Relaxed structures: amorphous Hf42Al25La21Zr12 oxide

A learned potential made each cell by melting and quenching, and DFT then relaxed it at 0 K.

A cell of the glass, with its volume free (Al9Hf15La7O62Zr4), relaxed in r2SCAN+rVV10:
97
Lattice="10.8498 0 0 0 10.8498 0 0 0 10.8498" pbc="T T T"
O 6.82 0.453 0.096
O 10.002 10.657 0.1
O 9.007 3.084 0.232
O 7.294 5.453 0.212
O 10.816 5.739 0.261
O 0.943 8.125 0.54
Hf 6.882 9.306 0.524
Hf 5.049 1.54 0.673
Zr 1.431 10.301 0.667
Hf 4.168 5.087 1.07
O 3.656 3.066 1.333
O 1.327 1.339 1.439
Al 3.804 8.123 1.536
Al 0.094 6.961 1.577
O 9.21 7.185 1.606
O 5.469 8.628 1.675
Al 9.332 10.676 1.7
La 7.593 3.493 2.018
O 2.856 9.565 2.045
O 8.013 9.7 2.226
O 3.629 6.537 2.301
O 5.817 1.403 2.423
O 9.136 1.457 2.384
O 0.621 3.418 2.376
O 5.625 4.642 2.428
Al 2.379 2.776 2.486
O 0.015 10.2 2.516
O 0.444 6.444 3.172
Hf 0.071 1.547 3.252
Al 2.938 10.529 3.53
O 2.429 1.401 3.668
La 8.584 7.099 3.768
O 2.537 4.013 3.863
O 9.144 4.569 3.881
La 6.536 10.537 4.031
Hf 0.443 4.683 4.059
Al 0.03 9.747 4.265
O 4.373 10.214 4.415
La 4.618 5.067 4.52
O 1.71 9.801 4.537
O 10.081 0.387 4.725
O 6.868 8.218 4.773
O 0.476 2.677 4.953
O 9.949 8.528 4.986
O 7.277 2.691 5.312
Al 8.141 4.202 5.336
O 4.502 2.61 5.422
O 6.921 5.481 5.367
Hf 2.509 2.506 5.639
O 3.5 6.696 5.62
O 0.645 5.387 5.911
La 3.19 9.003 6.148
O 6.929 0.37 6.36
O 9.332 3.781 6.548
O 9.047 6.587 6.45
La 9.27 1.419 6.638
Al 2.145 6.115 6.601
Zr 6.971 7.256 6.575
O 2.735 4.24 6.736
Hf 5.878 2.189 6.817
O 1.239 7.72 6.764
O 2.542 0.955 6.863
Hf 10.187 8.329 7.042
O 5.435 8.604 7.151
O 8.085 8.734 7.4
Hf 10.143 5.242 7.565
O 10.49 10.21 7.565
O 5.087 3.736 7.954
Hf 6.663 10.06 8.043
O 5.144 0.763 8.207
O 7.4 2.726 8.238
O 2.901 6.407 8.323
O 6.098 6.407 8.262
O 3.288 9.298 8.473
Hf 3.268 4.281 8.749
O 0.92 4.781 8.709
O 8.345 0.099 8.802
Hf 3.119 0.484 8.794
O 10.48 7.125 8.821
O 8.588 5.168 8.863
O 10.083 1.846 8.993
Hf 4.537 7.707 8.967
Al 10.301 0.056 9.188
Zr 6.609 4.597 9.247
O 2.701 2.489 9.314
O 1.246 10.809 9.586
O 5.739 9.132 9.687
Hf 8.051 1.815 9.887
Hf 1.46 6.638 9.914
O 4.763 5.238 10.023
O 8.147 8.303 10.266
Zr 8.88 6.527 10.466
La 0.496 3.202 10.602
O 6.279 2.935 10.68
O 2.392 4.984 10.739
O 3.425 7.591 10.697
O 3.59 0.309 10.845

A cell of the glass, with its volume free (Al9Hf15La7O64Zr5), relaxed in r2SCAN+rVV10:
100
Lattice="10.8927 0 0 0 10.8927 0 0 0 10.8927" pbc="T T T"
O 5.972 4.314 0.323
Al 8.412 8.756 0.324
Hf 6.628 0.831 0.405
O 8.22 2.096 0.646
O 4.947 7.204 0.735
O 5.665 9.889 0.684
O 4.652 1.418 0.766
Hf 1.211 1.64 0.796
O 2.947 5.406 0.76
O 10.464 0.433 0.994
Zr 3.633 10.375 1.148
Hf 6.609 5.994 1.267
O 0.095 6.706 1.322
Hf 4.261 3.571 1.359
O 10.624 3.045 1.475
O 8.448 5.186 1.489
Hf 1.019 4.832 1.629
O 2.29 3.104 1.708
O 2.614 8.569 1.781
O 8.918 8.362 1.911
Hf 3.619 6.848 2.171
La 0.303 9.27 2.226
O 1.959 0.449 2.28
Hf 9.157 1.562 2.339
O 7.188 0.762 2.445
O 5.103 5.178 2.487
Hf 9.31 6.5 2.794
O 4.756 2.637 3.046
O 4.408 10.512 3.04
O 2.363 5.533 3.146
O 7.186 6.677 3.148
O 10.802 5.038 3.297
Al 6.06 10.775 3.49
O 9.77 0.016 3.586
O 8.757 2.846 3.879
O 4.466 7.499 3.908
O 10.026 8.052 4.045
O 7.026 9.426 4.13
La 3.116 1.408 4.225
La 6.295 3.577 4.287
O 5.688 0.997 4.835
Hf 10.089 4.016 4.902
O 9.05 5.74 4.912
Hf 6.498 7.493 4.857
Hf 8.945 9.637 4.907
O 1.168 3.166 5.111
Zr 2.112 5.17 5.112
O 1.455 7.328 5.053
O 2.311 10.081 5.099
O 3.892 3.952 5.311
Zr 3.239 8.266 5.354
Hf 10.397 7.134 5.937
O 6.194 5.715 5.993
O 8.15 7.921 6.022
O 5.248 8.59 6.035
O 0.384 5.297 6.195
O 10.568 9.278 6.183
O 8.198 0.092 6.267
Al 6.518 0.704 6.3
O 3.31 6.372 6.371
O 7.257 2.342 6.504
O 9.834 3.188 6.748
Hf 1.229 10.389 6.808
Al 8.998 1.618 6.895
Hf 4.59 4.94 6.913
O 2.314 1.294 7.039
O 10.653 0.878 7.095
Zr 0.917 2.754 7.419
O 3.201 9.118 7.443
O 5.47 0.092 7.556
Al 5.024 9.29 7.6
O 5.176 3.202 7.829
O 2.393 4.128 7.851
O 10.127 7.16 7.942
Al 6.993 2.668 8.234
La 7.649 6.692 8.26
O 8.549 1.794 8.616
O 5.922 8.355 8.736
O 1.092 9.766 8.71
O 7.207 4.336 8.818
O 4.662 5.581 8.908
La 3.866 1.396 8.984
Al 2.495 8.771 9.06
O 1.928 7.143 9.368
La 10.002 0.063 9.508
O 0.533 2.247 9.47
Al 5.485 4.032 9.544
Zr 2.674 5.2 9.59
O 6.147 2.012 9.671
O 9.073 5.946 9.889
Hf 10.758 6.916 9.907
O 3.823 9.238 10.082
O 3.785 3.468 10.151
La 9.273 3.732 10.322
O 0.705 4.943 10.35
Al 5.507 8.462 10.481
O 10.043 8.702 10.461
O 2.389 0.473 10.599
O 7.971 10.333 10.559
O 7.179 7.571 10.778

A cell of the glass, with its volume free (Al9Hf15La9O65Zr4), relaxed in r2SCAN+rVV10:
102
Lattice="10.9574 0 0 0 10.9574 0 0 0 10.9574" pbc="T T T"
O 4.302 5.954 0.017
O 8.443 2.954 0.211
O 2.311 2.823 0.647
O 0.095 4.099 0.569
O 8.759 5.57 0.581
O 0.002 1.225 0.822
Al 5.17 8.301 1.039
O 3.354 8.105 1.148
Hf 10.522 6.204 1.152
O 2.538 10.743 1.193
Al 1.736 1.313 1.343
Al 8.215 9.221 1.285
O 1.916 5.723 1.354
O 6.454 9.447 1.408
O 9.106 7.754 1.592
O 7.695 1.031 1.697
Hf 6.341 2.593 1.815
O 5.839 4.537 1.828
O 0.401 9.128 1.818
Hf 4.12 5.557 1.987
O 5.562 7.181 2.347
Zr 1.359 3.871 2.437
Hf 2.312 9.151 2.456
O 8.88 10.057 2.679
La 7.638 5.874 2.866
O 5.169 1.574 2.967
O 1.56 1.858 3.025
O 3.357 3.985 2.971
O 10.423 3.531 3.224
O 10.339 6.244 3.232
O 7.598 3.239 3.329
La 9.817 1.197 3.398
O 3.421 6.744 3.522
Hf 10.051 8.488 3.464
O 4.027 9.411 3.576
La 6.567 10.593 3.551
Al 4.886 7.65 4.081
O 8.213 7.853 4.063
O 1.205 8.254 4.052
O 1.329 4.846 4.442
La 3.623 2.365 4.702
O 5.768 6.185 4.701
O 10.337 10.157 4.718
Hf 10.312 4.6 4.91
Zr 2.025 6.678 4.956
O 7.781 1.052 5.084
O 5.871 8.814 5.095
O 8.342 5.091 5.229
Hf 7.572 3.092 5.299
O 2.653 0.321 5.555
O 5.385 0.449 5.583
O 9.623 2.825 5.649
Hf 4.098 9.913 5.641
O 5.641 3.513 5.842
O 3.519 7.885 5.788
Al 5.123 5.206 5.977
O 3.401 5.027 6.087
La 7.477 7.415 6.176
O 9.919 7.685 6.298
O 2.086 2.659 6.681
Zr 10.21 9.68 6.658
O 10.955 4.473 6.981
O 1.457 6.642 6.998
Hf 6.81 0.553 7.061
O 8.083 9.84 7.058
O 10.67 0.853 7.211
O 1.255 9.611 7.168
Hf 1.694 0.786 7.335
O 7.686 2.348 7.437
O 5.85 5.813 7.445
Hf 2.043 4.529 7.485
O 4.178 9.605 7.648
Zr 2.692 8.199 7.733
Hf 9.828 2.735 7.8
O 5.11 1.214 8.039
La 10.306 6.512 8.436
La 5.339 3.306 8.698
O 3.644 6.674 8.697
O 9.916 9.012 8.711
O 7.456 7.668 8.783
O 9.099 4.421 8.863
O 3.097 3.627 9.013
Al 8.135 9.323 8.959
O 6.944 10.728 9.078
O 2.194 0.447 9.205
O 0.417 2.838 9.275
Hf 5.672 6.655 9.307
O 1.415 5.359 9.409
O 9.362 1.453 9.488
O 2.257 8.663 9.67
La 4.337 10.733 9.776
O 6.545 4.956 9.95
Al 1.676 3.711 10.198
Al 8.161 4.49 10.347
O 5.263 8.414 10.261
La 0.328 9.923 10.442
Hf 2.479 6.819 10.503
Hf 7.776 0.946 10.617
O 0.294 7.3 10.633
O 8.643 9.939 10.714
O 5.93 1.874 10.765
Al 10.254 2.558 10.761

A cell of the glass, with its volume free (Al9Hf15La7O62Zr4), relaxed in r2SCAN+rVV10:
97
Lattice="10.7756 0 0 0 10.7756 0 0 0 10.7756" pbc="T T T"
O 1.684 4.155 0.2
Hf 6.339 0.722 0.336
O 9.318 5.56 0.326
O 1.987 6.89 0.264
O 9.724 2.875 0.371
O 4.161 5.35 0.445
La 7.893 7.284 0.443
O 4.34 8.314 0.359
O 10.062 8.445 0.532
Hf 5.638 3.881 0.626
Al 0.992 8.296 0.599
O 2.037 1.584 0.879
Hf 10.751 1.388 1.078
O 4.27 0.076 1.304
O 6.676 9.785 1.315
O 6.92 2.317 1.41
O 6.769 5.155 1.602
Zr 2.378 5.457 1.653
O 9.456 0.044 1.763
Al 3.446 1.558 1.992
La 8.756 4.16 2.041
O 4.157 3.216 2.096
Zr 5.039 8.895 2.174
Al 9.922 9.139 2.232
O 1.087 9.178 2.207
O 8.672 7.858 2.494
O 1.028 6.683 2.836
O 10.476 2.256 2.92
O 3.552 6.988 3.137
O 1.44 4.331 3.22
O 6.107 7.611 3.285
La 8.247 0.913 3.648
O 2.568 1.558 3.564
Al 1.19 2.696 3.693
O 5.501 1.132 3.77
Hf 1.993 8.327 3.836
O 3.981 9.439 3.849
O 9.649 9.426 4.062
O 7.52 3.33 4.233
La 5.174 3.341 4.299
O 9.098 5.938 4.26
Hf 7.988 7.834 4.323
O 7.111 9.712 4.379
Hf 0.299 5.619 4.462
Hf 4.835 6.944 4.859
O 1.424 10.064 4.878
Hf 5.461 10.485 5.1
O 0.591 7.526 5.196
O 6.763 6.269 5.254
O 9.669 1.011 5.457
O 1.291 2.684 5.454
O 4.114 5.169 5.466
Hf 2.411 0.919 5.594
O 9.963 3.968 5.555
Zr 8.046 4.646 5.673
O 3.088 7.786 5.844
Hf 10.368 9.885 5.89
O 1.416 5.308 6.099
O 3.831 2.448 6.163
O 8.851 8.23 6.347
O 5.501 8.53 6.254
Al 10.477 2.372 6.359
O 6.525 0.632 6.514
O 3.816 10.552 6.494
O 6.416 3.976 6.858
Hf 2.866 4.135 6.937
O 0.916 0.835 6.955
Al 3.917 8.877 6.955
Hf 1.459 7.082 7.097
O 0.89 9.008 7.375
O 8.26 5.557 7.688
Al 9.049 7.143 7.776
O 9.518 2.62 7.87
La 7.207 9.615 7.948
O 9.53 10.494 7.881
La 5.597 2.096 8.082
O 2.797 5.999 8.155
O 10.645 6.577 8.174
O 1.495 3.29 8.29
Al 6.636 5.072 8.292
O 3.968 3.73 8.619
O 3.558 8.605 8.618
Hf 0.891 10.515 8.688
Al 9.181 1.214 8.831
O 5.67 6.421 8.888
O 8.216 7.97 9.04
O 2.68 0.783 9.072
La 10.363 4.464 9.414
O 5.435 10.494 9.415
O 7.611 0.954 9.528
O 6.628 3.936 9.625
Zr 3.905 6.726 9.712
O 10.576 0.886 9.874
Hf 2.672 2.764 9.853
Hf 3.646 10.091 10.184
O 1.674 9.485 10.27
O 4.728 2.088 10.502

A cell of the glass, with its volume free (Al9Hf15La7O64Zr5), relaxed in r2SCAN+rVV10:
100
Lattice="10.8641 0 0 0 10.8641 0 0 0 10.8641" pbc="T T T"
O 2.764 5.513 0.135
O 1.516 10.862 0.328
Hf 4.657 4.893 0.369
O 4.486 9.507 0.54
O 4.754 2.861 0.625
O 9.951 1.426 0.857
O 6.987 1.169 1.127
Hf 1.037 5.68 1.191
La 8.04 5.703 1.222
O 6.831 7.857 1.175
Al 10.094 3.111 1.261
O 0.858 3.755 1.53
O 10.285 6.924 1.454
Hf 8.669 10.853 1.47
O 3.735 0.808 1.734
O 10.435 9.719 1.933
Al 1.121 10.618 2.016
O 4.95 5.556 2.233
Al 4.212 9.83 2.265
Hf 5.409 1.71 2.383
O 6.604 3.508 2.528
O 9.276 3.935 2.564
O 2.213 6.069 2.714
O 4.73 8.166 2.828
O 2.453 9.725 2.82
Al 6.632 8.097 2.942
O 7.991 9.436 2.874
O 0.837 1.218 2.975
O 5.589 10.665 3.125
Al 3.746 6.75 3.22
O 8.054 6.935 3.308
Zr 9.753 8.257 3.306
O 8.742 1.137 3.453
La 2.184 3.047 3.625
O 4.513 3.057 3.741
Al 5.535 4.582 3.702
Hf 8.068 3.109 3.887
O 10.623 6.809 4.376
O 0.244 9.925 4.549
Hf 10.472 1.042 4.608
O 4.495 5.828 4.604
O 3.524 0.822 4.677
O 7.022 4.667 4.756
O 2.792 7.77 4.753
O 6.271 8.118 4.861
Zr 2.526 10.002 4.92
O 6.487 1.885 4.973
La 7.208 10.362 4.966
O 1.424 4.632 5.133
O 8.994 8.666 5.316
Al 4.657 2.025 5.401
O 9.517 3.035 5.353
O 1.081 2.015 5.523
Hf 1.29 6.561 5.532
La 8.256 6.425 5.789
Zr 4.711 7.321 5.966
O 3.821 3.363 6.209
O 9.427 0.457 6.279
Hf 0.453 3.603 6.59
O 4.045 9.261 6.557
O 1.543 10.282 6.622
Hf 10.302 9.527 6.703
O 0.579 7.863 6.886
O 4.719 1.242 7.039
La 7.862 2.262 7.145
O 10.529 5.444 7.062
O 6.074 6.587 7.204
O 2.951 6.836 7.305
O 6.991 10.616 7.32
O 8.008 4.659 7.69
O 1.915 4.01 7.997
Hf 2.17 8.823 7.985
Zr 5.097 10.422 8.017
Hf 3.841 2.893 8.101
O 8.933 8.955 8.108
O 10.133 2.905 8.154
O 6.014 3.232 8.419
O 0.397 9.853 8.7
Hf 6.408 5.364 8.769
Al 7.839 10.108 8.949
O 4.213 4.744 9.049
Hf 9.652 4.808 8.965
Hf 2.325 5.75 8.992
O 3.407 9.918 9.085
O 7.96 1.16 9.251
O 2.539 1.751 9.308
O 6.298 9.28 9.39
O 5.132 1.011 9.593
La 0.172 1.119 9.568
O 1.745 7.667 9.553
O 8.38 6.273 9.659
O 0.411 5.598 9.931
La 10.22 8.137 10.013
O 5.381 6.648 10.212
Zr 6.559 2.278 10.277
Hf 3.414 0.415 10.623
O 6.606 4.372 10.626
O 8.745 9.945 10.566
O 9.329 3.85 10.723
Al 5.7 8.328 10.776

A cell of the glass, with its volume free (Al8Hf15La8O62Zr4), relaxed in r2SCAN+rVV10:
97
Lattice="10.8523 0 0 0 10.8523 0 0 0 10.8523" pbc="T T T"
Zr 1.876 2.176 0.053
Hf 5.576 1.069 0.424
O 10.21 6.197 0.398
La 10.813 9.869 0.416
La 3.53 9.213 0.552
O 6.788 2.712 0.69
O 9.194 3.676 0.703
O 1.381 4.331 0.674
O 3.988 2.486 0.787
O 9.622 0.892 1.393
Hf 8.552 6.861 1.406
O 7.195 5.376 1.493
Zr 2.203 5.975 1.518
O 3.976 5.043 1.565
O 5.128 10.537 1.727
Al 7.726 3.686 1.792
O 1.283 1.632 1.869
O 1.866 9.566 2.225
O 3.722 7.59 2.338
O 9.702 8.415 2.255
Al 4.172 3.324 2.379
O 7.131 7.989 2.446
O 5.76 3.966 3.029
Hf 10.57 1.652 3.065
La 5.563 6.379 3.132
O 8.405 2.812 3.217
O 1.221 7.01 3.159
O 9.339 5.968 3.276
Al 5.113 0.185 3.392
O 4.662 1.844 3.448
Al 10.413 7.356 3.557
Hf 8.207 9.248 3.634
Hf 2.556 8.519 3.728
O 0.07 3.561 3.82
O 3.214 3.911 3.758
O 9.393 0.179 3.902
O 6.755 10.74 3.885
O 3.972 10.103 4.344
Hf 9.058 4.34 4.517
O 1.176 1.37 4.8
O 9.717 8.393 4.766
Hf 5.206 3.368 4.928
O 3.967 7.242 4.921
Hf 7.97 1.262 4.961
Hf 1.751 3.405 5.006
O 7.064 4.58 5.159
O 7.284 8.389 5.239
O 1.621 5.451 5.356
O 1.977 9.177 5.631
Zr 2.725 0.322 5.76
O 9.217 2.601 5.769
O 6.322 2.043 5.878
O 3.449 2.334 5.94
Al 3.164 6.092 5.938
O 4.263 4.734 6.225
O 9.649 5.106 6.237
La 5.266 8.837 6.264
O 8.153 0.025 6.446
Zr 8.901 8.661 6.718
O 10.777 7.449 6.84
O 1.406 3.6 7.089
Hf 0.478 5.555 7.147
O 4.272 0.007 7.172
O 10.348 9.926 7.207
O 2.345 6.778 7.4
La 7.696 4.331 7.538
O 1.756 0.114 7.559
La 10.464 1.401 7.634
Hf 1.147 8.853 7.614
Hf 3.573 3.396 7.839
O 5.185 7.106 7.799
O 6.953 9.159 7.953
La 6.536 0.751 8.092
O 8.614 7.146 8.109
O 5.459 3.077 8.478
O 8.4 2.422 8.615
Al 3.12 0.115 8.811
O 2.993 9 8.799
O 2.88 1.979 9.014
O 10.497 5.316 9.009
O 3.492 4.95 9.125
Hf 3.57 6.998 9.055
Hf 6.794 7.543 9.154
O 7.02 5.528 9.339
O 0.19 8.291 9.396
O 9.912 0.328 9.628
Al 9.829 7 9.555
O 4.646 0.129 9.83
O 0.103 2.719 9.995
O 2.009 0.101 10.434
O 7.247 0.525 10.355
O 5.136 7.391 10.396
La 5.431 4.531 10.536
O 8.366 7.843 10.519
Hf 8.897 1.783 10.563
Al 10.606 4.445 10.685
O 2.403 7.088 10.799
